Relaxed surfaces of Ag13Zn2 (P-1)

Miller indices refer to the conventional cell with roughly a = 7.1 Å, b = 7.2 Å, c = 7.2 Å, alpha = 91.8°, beta = 119.0°, gamma = 118.6°. A slab's termination, or an adsorbate's site, needn't be the most stable one. Unless it was free, the lattice is the bulk crystal's, which may come from another functional.

A (010) slab (26 Ag and 4 Zn atoms), relaxed in RPBE:
30
Lattice="7.1339 0 0 3.4671 6.4782 0 0 0 25.4536" pbc="T T F"
Ag 2.082 2.543 7.43
Ag 4.827 3.39 7.379
Zn 4.386 0.619 7.675
Ag 7.309 4.485 8.082
Ag 2.91 5.12 8.679
Ag 1.924 0.081 8.758
Ag 6.615 1.634 8.823
Ag 3.717 2.327 9.798
Ag 5.61 4.339 10.46
Ag 7.999 6.116 10.459
Ag 8.242 3.131 10.642
Ag 3.724 6.448 11.231
Ag 5.579 1.98 12.125
Zn 3.366 3.867 12.112
Ag 2.71 1.096 12.226
Ag 8.613 5.692 13.227
Zn 7.957 2.921 13.342
Ag 5.744 4.808 13.329
Ag 0.465 0.34 14.222
Ag 3.082 3.657 14.812
Ag 3.324 0.672 14.994
Ag 5.713 2.449 14.994
Ag 7.606 4.461 15.656
Ag 4.708 5.154 16.63
Ag 5.932 0.229 16.696
Ag 1.279 1.668 16.775
Ag 4.014 2.304 17.371
Zn 6.937 6.169 17.779
Ag 9.241 4.245 18.024
Ag 6.496 3.399 18.074

A (010) slab with H added as an adsorbate (26 Ag, 1 H and 4 Zn atoms), relaxed in RPBE with the first 19 atoms held:
31
Lattice="7.1339 0 0 3.4671 6.4782 0 0 0 25.4536" pbc="T T F"
Ag 4.827 3.39 6.129
Ag 2.082 2.543 6.18
Zn 4.386 0.619 6.425
Ag 7.309 4.485 6.832
Ag 2.91 5.12 7.429
Ag 1.924 0.081 7.508
Ag 6.615 1.634 7.573
Ag 3.717 2.327 8.548
Ag 5.61 4.339 9.21
Ag 7.999 6.116 9.209
Ag 8.242 3.131 9.392
Ag 3.724 6.448 9.981
Ag 5.579 1.98 10.875
Zn 3.366 3.867 10.862
Ag 2.71 1.096 10.976
Ag 8.613 5.692 11.977
Zn 7.957 2.921 12.092
Ag 5.744 4.808 12.079
Ag 0.465 0.34 12.972
Ag 3.025 3.636 13.643
Ag 5.651 2.465 13.749
Ag 3.297 0.673 13.758
Ag 7.531 4.491 14.438
Ag 5.919 0.129 15.265
Ag 1.182 1.744 15.405
Ag 4.751 5.148 15.373
Ag 4.025 2.258 16.176
Zn 6.987 6.121 16.646
Ag 9.264 4.234 16.733
Ag 6.489 3.449 16.893
H 3.672 1.042 17.594

A (010) slab with H added as an adsorbate (26 Ag, 1 H and 4 Zn atoms), relaxed in RPBE with the first 19 atoms held:
31
Lattice="7.1339 0 0 3.4671 6.4782 0 0 0 25.4536" pbc="T T F"
Ag 4.827 3.39 6.129
Ag 2.082 2.543 6.18
Zn 4.386 0.619 6.425
Ag 7.309 4.485 6.832
Ag 2.91 5.12 7.429
Ag 1.924 0.081 7.508
Ag 6.615 1.634 7.573
Ag 3.717 2.327 8.548
Ag 5.61 4.339 9.21
Ag 7.999 6.116 9.209
Ag 8.242 3.131 9.392
Ag 3.724 6.448 9.981
Ag 5.579 1.98 10.875
Zn 3.366 3.867 10.862
Ag 2.71 1.096 10.976
Ag 8.613 5.692 11.977
Zn 7.957 2.921 12.092
Ag 5.744 4.808 12.079
Ag 0.465 0.34 12.972
Ag 3.053 3.679 13.585
Ag 5.672 2.402 13.718
Ag 3.236 0.681 13.764
Ag 7.535 4.423 14.364
Ag 5.921 0.051 15.306
Ag 4.718 4.998 15.456
Ag 1.313 1.389 15.857
Ag 4.101 2.195 16.095
Zn 6.947 6.068 16.506
Ag 9.272 4.115 16.711
Ag 6.539 3.303 16.889
H 8.244 2.6 17.385

A (010) slab with H added as an adsorbate (26 Ag, 1 H and 4 Zn atoms), relaxed in RPBE with the first 19 atoms held:
31
Lattice="7.1339 0 0 3.4671 6.4782 0 0 0 25.4536" pbc="T T F"
Ag 4.827 3.39 6.129
Ag 2.082 2.543 6.18
Zn 4.386 0.619 6.425
Ag 7.309 4.485 6.832
Ag 2.91 5.12 7.429
Ag 1.924 0.081 7.508
Ag 6.615 1.634 7.573
Ag 3.717 2.327 8.548
Ag 5.61 4.339 9.21
Ag 7.999 6.116 9.209
Ag 8.242 3.131 9.392
Ag 3.724 6.448 9.981
Ag 5.579 1.98 10.875
Zn 3.366 3.867 10.862
Ag 2.71 1.096 10.976
Ag 8.613 5.692 11.977
Zn 7.957 2.921 12.092
Ag 5.744 4.808 12.079
Ag 0.465 0.34 12.972
Ag 3.021 3.592 13.609
Ag 5.652 2.423 13.709
Ag 3.321 0.661 13.786
Ag 7.537 4.373 14.437
Ag 5.921 0.115 15.293
Ag 4.742 5.134 15.262
Ag 1.24 1.666 15.519
Ag 4.058 2.254 16.192
Zn 6.945 6.143 16.486
Ag 9.207 4.194 16.736
Ag 6.46 3.458 17.01
H 4.887 2.833 17.714

A (010) slab with OH added as an adsorbate (26 Ag, 1 H, 1 O and 4 Zn atoms), relaxed in RPBE with the first 19 atoms held:
32
Lattice="7.1339 0 0 3.4671 6.4782 0 0 0 25.4536" pbc="T T F"
Ag 4.827 3.39 6.129
Ag 2.082 2.543 6.18
Zn 4.386 0.619 6.425
Ag 7.309 4.485 6.832
Ag 2.91 5.12 7.429
Ag 1.924 0.081 7.508
Ag 6.615 1.634 7.573
Ag 3.717 2.327 8.548
Ag 5.61 4.339 9.21
Ag 7.999 6.116 9.209
Ag 8.242 3.131 9.392
Ag 3.724 6.448 9.981
Ag 5.579 1.98 10.875
Zn 3.366 3.867 10.862
Ag 2.71 1.096 10.976
Ag 8.613 5.692 11.977
Zn 7.957 2.921 12.092
Ag 5.744 4.808 12.079
Ag 0.465 0.34 12.972
Ag 3.222 3.807 13.509
Ag 3.357 0.771 13.662
Ag 5.744 2.416 13.878
Ag 7.723 4.495 14.476
Ag 5.162 5.36 15.262
Ag 1.162 1.814 15.353
Ag 9.599 6.402 15.593
Ag 3.108 3.672 16.348
Ag 3.624 0.855 16.486
Ag 5.839 2.73 16.722
Zn 7.943 4.864 17.197
O 6.914 3.914 18.507
H 7.451 3.318 19.056

A (010) slab with OH added as an adsorbate (26 Ag, 1 H, 1 O and 4 Zn atoms), relaxed in RPBE with the first 19 atoms held:
32
Lattice="7.1339 0 0 3.4671 6.4782 0 0 0 25.4536" pbc="T T F"
Ag 4.827 3.39 6.129
Ag 2.082 2.543 6.18
Zn 4.386 0.619 6.425
Ag 7.309 4.485 6.832
Ag 2.91 5.12 7.429
Ag 1.924 0.081 7.508
Ag 6.615 1.634 7.573
Ag 3.717 2.327 8.548
Ag 5.61 4.339 9.21
Ag 7.999 6.116 9.209
Ag 8.242 3.131 9.392
Ag 3.724 6.448 9.981
Ag 5.579 1.98 10.875
Zn 3.366 3.867 10.862
Ag 2.71 1.096 10.976
Ag 8.613 5.692 11.977
Zn 7.957 2.921 12.092
Ag 5.744 4.808 12.079
Ag 0.465 0.34 12.972
Ag 3.046 3.658 13.536
Ag 5.729 2.465 13.74
Ag 3.314 0.633 13.761
Ag 7.607 4.46 14.505
Ag 4.742 5.126 15.303
Ag 5.895 0.177 15.377
Ag 1.267 1.639 15.548
Ag 3.987 2.354 16.01
Zn 6.764 6.351 16.634
Ag 6.456 3.235 16.856
Ag 9.299 4.226 16.884
O 7.362 5.273 18.148
H 7.264 5.597 19.06

A (1-30) slab with H added as an adsorbate (52 Ag, 1 H and 8 Zn atoms), relaxed in RPBE with the first 33 atoms held:
61
Lattice="7.3476 0 0 3.161 16.0254 0 0 0 23.0388" pbc="T T F"
Ag 7.209 14.382 6.266
Ag 1.019 4.844 6.433
Ag 6.427 9.464 6.501
Ag 2.786 10.525 6.533
Ag 8.86 7.856 6.617
Ag 4.577 15.387 6.573
Zn 6.145 0.264 6.69
Ag 5.56 3.692 6.693
Ag 5.135 12.265 6.678
Ag 3.608 5.858 6.753
Ag 3.601 1.261 6.892
Zn 7.775 11.759 6.896
Ag 6.285 6.624 7.093
Ag 9.841 13.516 7.166
Ag 0.741 2.132 7.298
Ag 4.106 8.412 8.016
Ag 2.944 3.643 8.491
Zn 5.893 10.536 8.878
Ag 8.018 15.133 8.892
Ag 5.491 2.053 9.004
Ag 7.15 4.487 9.003
Ag 8.731 9.578 8.982
Ag 3.434 11.64 9.095
Ag 5.316 13.929 9.058
Ag 0.201 0.008 9.16
Ag 1.958 6.478 9.19
Zn 4.672 5.749 9.39
Ag 2.87 0.971 9.746
Ag 6.542 7.772 9.735
Ag 7.771 12.354 9.677
Ag 0.6 2.429 10.804
Ag 4.272 9.23 10.793
Ag 9.88 13.872 10.862
Zn 2.441 4.415 11.111
Ag 5.144 3.716 11.348
Ag 6.912 10.236 11.383
Ag 5.733 0.666 11.535
Ag 7.339 5.675 11.512
Ag 1.647 8.169 11.535
Ag 4.989 12.34 11.512
Ag 6.932 14.573 11.464
Ag 2.298 11.104 11.645
Zn 4.438 15.631 11.628
Ag 4.093 6.529 12.012
Ag 2.951 1.651 12.618
Ag 6.346 8.006 13.076
Ag 7.796 12.602 13.374
Ag 0.755 3.515 13.464
Zn 9.973 14.169 13.605
Ag 3.409 4.327 13.748
Ag 3.502 8.822 13.716
Ag 1.493 6.505 13.842
Zn 8.273 9.852 13.794
Ag 0.4 0.639 13.919
Ag 5.279 14.036 13.868
Ag 5.49 2.388 13.951
Ag 6.022 5.337 14.043
Ag 5.705 10.772 14.013
Ag 7.769 15.634 14.01
Ag 3.022 11.659 14.41
H 4.148 10.205 14.959

A (1-30) slab with H added as an adsorbate (52 Ag, 1 H and 8 Zn atoms), relaxed in RPBE with the first 33 atoms held:
61
Lattice="7.3476 0 0 3.161 16.0254 0 0 0 23.0388" pbc="T T F"
Ag 7.209 14.382 6.266
Ag 1.019 4.844 6.433
Ag 6.427 9.464 6.501
Ag 2.786 10.525 6.533
Ag 8.86 7.856 6.617
Ag 4.577 15.387 6.573
Zn 6.145 0.264 6.69
Ag 5.56 3.692 6.693
Ag 5.135 12.265 6.678
Ag 3.608 5.858 6.753
Ag 3.601 1.261 6.892
Zn 7.775 11.759 6.896
Ag 6.285 6.624 7.093
Ag 9.841 13.516 7.166
Ag 0.741 2.132 7.298
Ag 4.106 8.412 8.016
Ag 2.944 3.643 8.491
Zn 5.893 10.536 8.878
Ag 8.018 15.133 8.892
Ag 5.491 2.053 9.004
Ag 7.15 4.487 9.003
Ag 8.731 9.578 8.982
Ag 3.434 11.64 9.095
Ag 5.316 13.929 9.058
Ag 0.201 0.008 9.16
Ag 1.958 6.478 9.19
Zn 4.672 5.749 9.39
Ag 2.87 0.971 9.746
Ag 6.542 7.772 9.735
Ag 7.771 12.354 9.677
Ag 0.6 2.429 10.804
Ag 4.272 9.23 10.793
Ag 9.88 13.872 10.862
Zn 2.445 4.487 11.184
Ag 5.109 3.683 11.296
Ag 6.944 10.204 11.373
Ag 1.64 8.141 11.51
Ag 4.99 12.316 11.482
Ag 6.923 14.584 11.453
Ag 5.777 0.678 11.621
Ag 7.232 5.691 11.552
Zn 4.45 15.621 11.628
Ag 2.295 11.095 11.655
Ag 4.188 6.548 12.016
Ag 3.021 1.736 12.539
Ag 6.392 8.054 13.201
Ag 0.864 3.58 13.416
Ag 7.807 12.68 13.372
Ag 3.524 8.908 13.645
Zn 9.906 14.378 13.597
Ag 3.521 4.37 13.825
Ag 1.54 6.505 13.812
Ag 0.576 0.733 13.921
Zn 8.331 9.923 13.852
Ag 5.713 10.818 13.948
Ag 5.205 13.968 13.871
Ag 5.571 2.395 14.01
Ag 7.601 15.678 14.017
Ag 6.132 5.388 14.21
Ag 3.098 11.806 14.303
H 5.046 4.045 14.993

A (1-30) slab with H added as an adsorbate (52 Ag, 1 H and 8 Zn atoms), relaxed in RPBE with the first 33 atoms held:
61
Lattice="7.3476 0 0 3.161 16.0254 0 0 0 23.0388" pbc="T T F"
Ag 7.209 14.382 6.266
Ag 1.019 4.844 6.433
Ag 6.427 9.464 6.501
Ag 2.786 10.525 6.533
Ag 8.86 7.856 6.617
Ag 4.577 15.387 6.573
Zn 6.145 0.264 6.69
Ag 5.56 3.692 6.693
Ag 5.135 12.265 6.678
Ag 3.608 5.858 6.753
Ag 3.601 1.261 6.892
Zn 7.775 11.759 6.896
Ag 6.285 6.624 7.093
Ag 9.841 13.516 7.166
Ag 0.741 2.132 7.298
Ag 4.106 8.412 8.016
Ag 2.944 3.643 8.491
Zn 5.893 10.536 8.878
Ag 8.018 15.133 8.892
Ag 5.491 2.053 9.004
Ag 7.15 4.487 9.003
Ag 8.731 9.578 8.982
Ag 3.434 11.64 9.095
Ag 5.316 13.929 9.058
Ag 0.201 0.008 9.16
Ag 1.958 6.478 9.19
Zn 4.672 5.749 9.39
Ag 2.87 0.971 9.746
Ag 6.542 7.772 9.735
Ag 7.771 12.354 9.677
Ag 0.6 2.429 10.804
Ag 4.272 9.23 10.793
Ag 9.88 13.872 10.862
Zn 2.396 4.458 11.107
Ag 5.093 3.698 11.338
Ag 6.971 10.206 11.364
Ag 5.701 0.694 11.525
Ag 7.254 5.689 11.531
Ag 1.628 8.127 11.515
Ag 5.037 12.324 11.451
Ag 6.888 14.594 11.461
Zn 4.438 15.616 11.63
Ag 2.346 11.112 11.705
Ag 4.13 6.537 11.997
Ag 2.909 1.667 12.623
Ag 6.34 8.048 13.152
Ag 7.767 12.611 13.292
Ag 0.704 3.565 13.452
Zn 9.934 14.194 13.593
Ag 3.362 4.361 13.736
Ag 3.489 8.847 13.675
Ag 0.326 0.718 13.827
Zn 8.3 9.872 13.847
Ag 1.45 6.52 13.855
Ag 5.654 10.761 13.897
Ag 5.297 14.009 13.893
Ag 5.423 2.425 13.967
Ag 7.741 15.643 13.99
Ag 5.971 5.369 14.092
Ag 2.984 11.624 14.486
H 3.731 13.381 14.808

A (1-30) slab (52 Ag and 8 Zn atoms), relaxed in RPBE with the first 33 atoms held:
60
Lattice="7.3476 0 0 3.161 16.0254 0 0 0 23.0388" pbc="T T F"
Ag 7.209 14.382 6.266
Ag 1.019 4.844 6.433
Ag 6.427 9.464 6.501
Ag 2.786 10.525 6.533
Ag 8.86 7.856 6.617
Ag 4.577 15.387 6.573
Zn 6.145 0.264 6.69
Ag 5.56 3.692 6.693
Ag 5.135 12.265 6.678
Ag 3.608 5.858 6.753
Ag 3.601 1.261 6.892
Zn 7.775 11.759 6.896
Ag 6.285 6.624 7.093
Ag 9.841 13.516 7.166
Ag 0.741 2.132 7.298
Ag 4.106 8.412 8.016
Ag 2.944 3.643 8.491
Zn 5.893 10.536 8.878
Ag 8.018 15.133 8.892
Ag 5.491 2.053 9.004
Ag 7.15 4.487 9.003
Ag 8.731 9.578 8.982
Ag 3.434 11.64 9.095
Ag 5.316 13.929 9.058
Ag 0.201 0.008 9.16
Ag 1.958 6.478 9.19
Zn 4.672 5.749 9.39
Ag 2.87 0.971 9.746
Ag 6.542 7.772 9.735
Ag 7.771 12.354 9.677
Ag 0.6 2.429 10.804
Ag 4.272 9.23 10.793
Ag 9.88 13.872 10.862
Zn 2.458 4.457 11.133
Ag 5.174 3.711 11.347
Ag 6.943 10.204 11.376
Ag 6.875 14.6 11.443
Ag 7.321 5.709 11.528
Ag 1.648 8.143 11.527
Ag 4.991 12.311 11.478
Ag 5.766 0.624 11.565
Ag 2.293 11.096 11.646
Zn 4.415 15.678 11.654
Ag 4.201 6.554 12.042
Ag 3.029 1.754 12.538
Ag 6.406 8.07 13.22
Ag 7.804 12.699 13.336
Ag 0.845 3.568 13.445
Ag 3.533 8.935 13.646
Zn 9.88 14.429 13.597
Ag 3.519 4.336 13.77
Ag 1.58 6.498 13.834
Zn 8.332 9.952 13.848
Ag 5.61 2.349 13.929
Ag 5.18 13.959 13.87
Ag 0.663 0.728 14.011
Ag 5.715 10.84 13.958
Ag 7.545 15.678 14.015
Ag 6.112 5.353 14.099
Ag 3.092 11.838 14.282

A (1-30) slab with OH added as an adsorbate (52 Ag, 1 H, 1 O and 8 Zn atoms), relaxed in RPBE with the first 33 atoms held:
62
Lattice="7.3476 0 0 3.161 16.0254 0 0 0 23.0388" pbc="T T F"
Ag 7.209 14.382 6.266
Ag 1.019 4.844 6.433
Ag 6.427 9.464 6.501
Ag 2.786 10.525 6.533
Ag 8.86 7.856 6.617
Ag 4.577 15.387 6.573
Zn 6.145 0.264 6.69
Ag 5.56 3.692 6.693
Ag 5.135 12.265 6.678
Ag 3.608 5.858 6.753
Ag 3.601 1.261 6.892
Zn 7.775 11.759 6.896
Ag 6.285 6.624 7.093
Ag 9.841 13.516 7.166
Ag 0.741 2.132 7.298
Ag 4.106 8.412 8.016
Ag 2.944 3.643 8.491
Zn 5.893 10.536 8.878
Ag 8.018 15.133 8.892
Ag 5.491 2.053 9.004
Ag 7.15 4.487 9.003
Ag 8.731 9.578 8.982
Ag 3.434 11.64 9.095
Ag 5.316 13.929 9.058
Ag 0.201 0.008 9.16
Ag 1.958 6.478 9.19
Zn 4.672 5.749 9.39
Ag 2.87 0.971 9.746
Ag 6.542 7.772 9.735
Ag 7.771 12.354 9.677
Ag 0.6 2.429 10.804
Ag 4.272 9.23 10.793
Ag 9.88 13.872 10.862
Zn 2.477 4.415 11.135
Ag 5.208 3.687 11.371
Ag 7.017 10.213 11.398
Ag 5.028 12.309 11.389
Ag 6.834 14.637 11.424
Ag 7.343 5.689 11.498
Ag 5.758 0.6 11.558
Ag 1.654 8.157 11.559
Zn 4.376 15.742 11.668
Ag 2.37 11.101 11.804
Ag 4.172 6.487 11.995
Ag 3.062 1.79 12.487
Ag 6.372 8.023 13.117
Ag 7.738 12.703 13.262
Ag 0.862 3.516 13.461
Zn 9.767 14.589 13.564
Ag 3.586 8.709 13.686
Ag 3.556 4.279 13.807
Ag 1.58 6.374 13.784
Ag 5.536 10.879 13.824
Ag 5.082 13.942 13.795
Ag 5.668 2.249 13.942
Zn 8.105 9.934 13.938
Ag 7.367 15.692 14.026
Ag 0.863 0.699 14.125
Ag 6.129 5.315 14.065
Ag 2.99 12.124 14.478
O 2.164 9.919 15.308
H 1.959 9.596 16.202

A (1-30) slab with OH added as an adsorbate (52 Ag, 1 H, 1 O and 8 Zn atoms), relaxed in RPBE with the first 33 atoms held:
62
Lattice="7.3476 0 0 3.161 16.0254 0 0 0 23.0388" pbc="T T F"
Ag 7.209 14.382 6.266
Ag 1.019 4.844 6.433
Ag 6.427 9.464 6.501
Ag 2.786 10.525 6.533
Ag 8.86 7.856 6.617
Ag 4.577 15.387 6.573
Zn 6.145 0.264 6.69
Ag 5.56 3.692 6.693
Ag 5.135 12.265 6.678
Ag 3.608 5.858 6.753
Ag 3.601 1.261 6.892
Zn 7.775 11.759 6.896
Ag 6.285 6.624 7.093
Ag 9.841 13.516 7.166
Ag 0.741 2.132 7.298
Ag 4.106 8.412 8.016
Ag 2.944 3.643 8.491
Zn 5.893 10.536 8.878
Ag 8.018 15.133 8.892
Ag 5.491 2.053 9.004
Ag 7.15 4.487 9.003
Ag 8.731 9.578 8.982
Ag 3.434 11.64 9.095
Ag 5.316 13.929 9.058
Ag 0.201 0.008 9.16
Ag 1.958 6.478 9.19
Zn 4.672 5.749 9.39
Ag 2.87 0.971 9.746
Ag 6.542 7.772 9.735
Ag 7.771 12.354 9.677
Ag 0.6 2.429 10.804
Ag 4.272 9.23 10.793
Ag 9.88 13.872 10.862
Zn 2.471 4.415 11.119
Ag 5.203 3.722 11.36
Ag 6.978 10.228 11.399
Ag 4.988 12.331 11.448
Ag 6.884 14.586 11.444
Ag 7.384 5.705 11.514
Ag 1.634 8.147 11.545
Ag 5.755 0.621 11.554
Ag 2.302 11.074 11.708
Zn 4.415 15.699 11.654
Ag 4.086 6.523 12.006
Ag 3.045 1.795 12.495
Ag 6.32 8.052 13.04
Ag 0.819 3.574 13.447
Ag 7.807 12.739 13.386
Ag 3.608 8.972 13.596
Zn 9.823 14.597 13.567
Ag 3.488 4.31 13.788
Ag 5.151 14.011 13.835
Ag 5.623 2.309 13.929
Ag 1.479 6.437 13.911
Ag 5.678 10.919 13.912
Ag 6.054 5.349 14.02
Zn 8.253 10.077 14.013
Ag 7.446 15.726 14.026
Ag 0.797 0.761 14.063
Ag 3.103 12.019 14.248
O 9.005 8.652 15.148
H 1.811 8.84 16.09

A (12-1) slab (39 Ag and 6 Zn atoms), relaxed in RPBE with the first 15 atoms held:
45
Lattice="7.4439 0 0 3.2085 15.4588 0 0 0 20.6957" pbc="T T F"
Ag 6.574 2.114 9.63
Ag 3.701 13.105 9.636
Ag 8.26 6.614 9.894
Ag 5.903 11.074 9.972
Ag 3.782 1.209 10.169
Ag 3.514 5.713 10.348
Ag 5.483 7.86 10.317
Zn 9.077 14.882 10.266
Ag 1.546 3.566 10.378
Zn 8.604 12.004 10.429
Ag 3.247 10.218 10.527
Ag 1.125 0.352 10.723
Ag 6.212 4.812 10.801
Ag 7.899 9.312 11.066
Ag 6.535 13.78 11.06
Ag 7.554 7.359 7.295
Ag 6.127 11.866 7.26
Ag 4.798 0.853 7.558
Ag 2.359 5.369 7.689
Ag 3.438 10.944 7.736
Zn 5.537 9.154 7.811
Ag 3.209 15.349 7.918
Ag 1.946 2.063 8.002
Ag 7.165 4.465 8.045
Zn 5.095 6.297 8.014
Ag 8.6 13.24 7.972
Ag 8.194 10.092 8.275
Ag 5.926 14.546 8.324
Ag 4.407 3.606 8.512
Ag 2.98 8.114 8.462
Ag 4.048 3.313 12.233
Ag 2.622 7.82 12.183
Ag 6.278 1.334 12.42
Ag 4.311 12.339 12.372
Zn 1.933 5.13 12.682
Ag 7.308 6.961 12.65
Ag 5.083 9.364 12.694
Ag 9.081 13.645 12.724
Ag 7.027 11.536 12.778
Zn 1.491 2.272 12.885
Ag 3.591 0.482 12.96
Ag 4.669 6.057 13.007
Ag 2.231 10.574 13.137
Ag 6.918 4.068 13.401
Ag 4.109 15.019 13.435

A (12-1) slab with H added as an adsorbate (39 Ag, 1 H and 6 Zn atoms), relaxed in RPBE with the first 25 atoms held:
46
Lattice="7.4439 0 0 3.2085 15.4588 0 0 0 20.6957" pbc="T T F"
Ag 7.554 7.359 6.045
Ag 6.127 11.866 6.01
Ag 4.798 0.853 6.308
Ag 2.359 5.369 6.439
Ag 3.438 10.944 6.486
Zn 5.537 9.154 6.561
Ag 8.6 13.24 6.722
Ag 3.209 15.349 6.668
Ag 1.946 2.063 6.752
Ag 7.165 4.465 6.795
Zn 5.095 6.297 6.764
Ag 8.194 10.092 7.025
Ag 5.926 14.546 7.074
Ag 2.98 8.114 7.212
Ag 4.407 3.606 7.262
Ag 6.574 2.114 8.38
Ag 3.701 13.105 8.386
Ag 8.26 6.614 8.644
Ag 5.903 11.074 8.722
Ag 3.782 1.209 8.919
Zn 9.077 14.882 9.016
Ag 1.546 3.566 9.128
Ag 3.514 5.713 9.098
Ag 5.483 7.86 9.067
Zn 8.604 12.004 9.179
Ag 3.211 10.152 9.244
Ag 1.137 0.341 9.395
Ag 6.177 4.782 9.485
Ag 7.851 9.31 9.892
Ag 6.505 13.806 9.876
Ag 2.605 7.769 10.904
Ag 4.028 3.289 10.967
Ag 6.254 1.334 11.141
Ag 4.259 12.298 11.127
Zn 1.935 5.067 11.438
Ag 7.29 6.895 11.371
Ag 5.047 9.357 11.442
Ag 6.994 11.537 11.539
Ag 9.017 13.642 11.52
Zn 1.459 2.211 11.625
Ag 3.59 0.479 11.736
Ag 4.65 6.013 11.757
Ag 2.191 10.474 11.879
Ag 6.901 4.028 12.101
Ag 4.091 15.032 12.152
H 3.272 13.348 12.463

A (12-1) slab with H added as an adsorbate (39 Ag, 1 H and 6 Zn atoms), relaxed in RPBE with the first 25 atoms held:
46
Lattice="7.4439 0 0 3.2085 15.4588 0 0 0 20.6957" pbc="T T F"
Ag 7.554 7.359 6.045
Ag 6.127 11.866 6.01
Ag 4.798 0.853 6.308
Ag 2.359 5.369 6.439
Ag 3.438 10.944 6.486
Zn 5.537 9.154 6.561
Ag 8.6 13.24 6.722
Ag 3.209 15.349 6.668
Ag 1.946 2.063 6.752
Ag 7.165 4.465 6.795
Zn 5.095 6.297 6.764
Ag 8.194 10.092 7.025
Ag 5.926 14.546 7.074
Ag 2.98 8.114 7.212
Ag 4.407 3.606 7.262
Ag 6.574 2.114 8.38
Ag 3.701 13.105 8.386
Ag 8.26 6.614 8.644
Ag 5.903 11.074 8.722
Ag 3.782 1.209 8.919
Zn 9.077 14.882 9.016
Ag 1.546 3.566 9.128
Ag 3.514 5.713 9.098
Ag 5.483 7.86 9.067
Zn 8.604 12.004 9.179
Ag 3.202 10.135 9.224
Ag 1.141 0.342 9.362
Ag 6.178 4.781 9.448
Ag 7.852 9.304 9.93
Ag 6.507 13.824 9.876
Ag 4.117 3.264 10.942
Ag 2.642 7.788 10.901
Ag 4.306 12.278 11.08
Ag 6.38 1.339 11.207
Zn 2.1 5.084 11.424
Ag 7.348 6.929 11.428
Ag 5.079 9.405 11.426
Ag 9.112 13.666 11.463
Zn 1.554 2.237 11.63
Ag 7.043 11.577 11.557
Ag 3.702 0.503 11.752
Ag 4.69 6.03 11.806
Ag 2.231 10.552 11.87
Ag 7.053 4.048 12.105
Ag 4.222 14.977 12.079
H 6.391 5.79 12.649

A (12-1) slab with H added as an adsorbate (39 Ag, 1 H and 6 Zn atoms), relaxed in RPBE with the first 25 atoms held:
46
Lattice="7.4439 0 0 3.2085 15.4588 0 0 0 20.6957" pbc="T T F"
Ag 7.554 7.359 6.045
Ag 6.127 11.866 6.01
Ag 4.798 0.853 6.308
Ag 2.359 5.369 6.439
Ag 3.438 10.944 6.486
Zn 5.537 9.154 6.561
Ag 8.6 13.24 6.722
Ag 3.209 15.349 6.668
Ag 1.946 2.063 6.752
Ag 7.165 4.465 6.795
Zn 5.095 6.297 6.764
Ag 8.194 10.092 7.025
Ag 5.926 14.546 7.074
Ag 2.98 8.114 7.212
Ag 4.407 3.606 7.262
Ag 6.574 2.114 8.38
Ag 3.701 13.105 8.386
Ag 8.26 6.614 8.644
Ag 5.903 11.074 8.722
Ag 3.782 1.209 8.919
Zn 9.077 14.882 9.016
Ag 1.546 3.566 9.128
Ag 3.514 5.713 9.098
Ag 5.483 7.86 9.067
Zn 8.604 12.004 9.179
Ag 3.214 10.163 9.218
Ag 1.136 0.336 9.34
Ag 6.174 4.78 9.456
Ag 7.843 9.324 9.928
Ag 6.497 13.819 9.874
Ag 2.666 7.834 10.828
Ag 4.13 3.28 11.047
Ag 4.321 12.26 11.082
Ag 6.383 1.313 11.194
Zn 2.054 5.056 11.441
Ag 7.349 6.94 11.401
Ag 5.121 9.371 11.438
Ag 9.125 13.665 11.464
Zn 1.588 2.184 11.569
Ag 7.05 11.586 11.568
Ag 4.683 6.057 11.72
Ag 3.736 0.459 11.76
Ag 2.234 10.556 11.869
Ag 6.945 3.984 12.079
Ag 4.245 14.955 12.054
H 8.114 5.503 12.524

A (12-1) slab with OH added as an adsorbate (39 Ag, 1 H, 1 O and 6 Zn atoms), relaxed in RPBE with the first 25 atoms held:
47
Lattice="7.4439 0 0 3.2085 15.4588 0 0 0 20.6957" pbc="T T F"
Ag 7.554 7.359 6.045
Ag 6.127 11.866 6.01
Ag 4.798 0.853 6.308
Ag 2.359 5.369 6.439
Ag 3.438 10.944 6.486
Zn 5.537 9.154 6.561
Ag 8.6 13.24 6.722
Ag 3.209 15.349 6.668
Ag 1.946 2.063 6.752
Ag 7.165 4.465 6.795
Zn 5.095 6.297 6.764
Ag 8.194 10.092 7.025
Ag 5.926 14.546 7.074
Ag 2.98 8.114 7.212
Ag 4.407 3.606 7.262
Ag 6.574 2.114 8.38
Ag 3.701 13.105 8.386
Ag 8.26 6.614 8.644
Ag 5.903 11.074 8.722
Ag 3.782 1.209 8.919
Zn 9.077 14.882 9.016
Ag 1.546 3.566 9.128
Ag 3.514 5.713 9.098
Ag 5.483 7.86 9.067
Zn 8.604 12.004 9.179
Ag 3.206 10.13 9.226
Ag 1.133 0.357 9.368
Ag 6.251 4.793 9.53
Ag 6.497 13.807 9.845
Ag 7.841 9.355 9.92
Ag 4.138 3.278 10.84
Ag 2.594 7.852 10.921
Ag 4.317 12.253 11.068
Ag 6.411 1.283 11.176
Zn 2.051 5.226 11.429
Ag 7.301 6.938 11.368
Ag 5.095 9.379 11.434
Ag 9.143 13.649 11.474
Zn 1.634 2.074 11.58
Ag 7.028 11.614 11.587
Ag 4.661 6.142 11.706
Ag 3.789 0.422 11.751
Ag 2.218 10.599 11.876
Ag 4.271 14.907 12.066
Ag 6.51 4.051 12.257
O 1.469 3.776 12.781
H 1.902 3.761 13.655
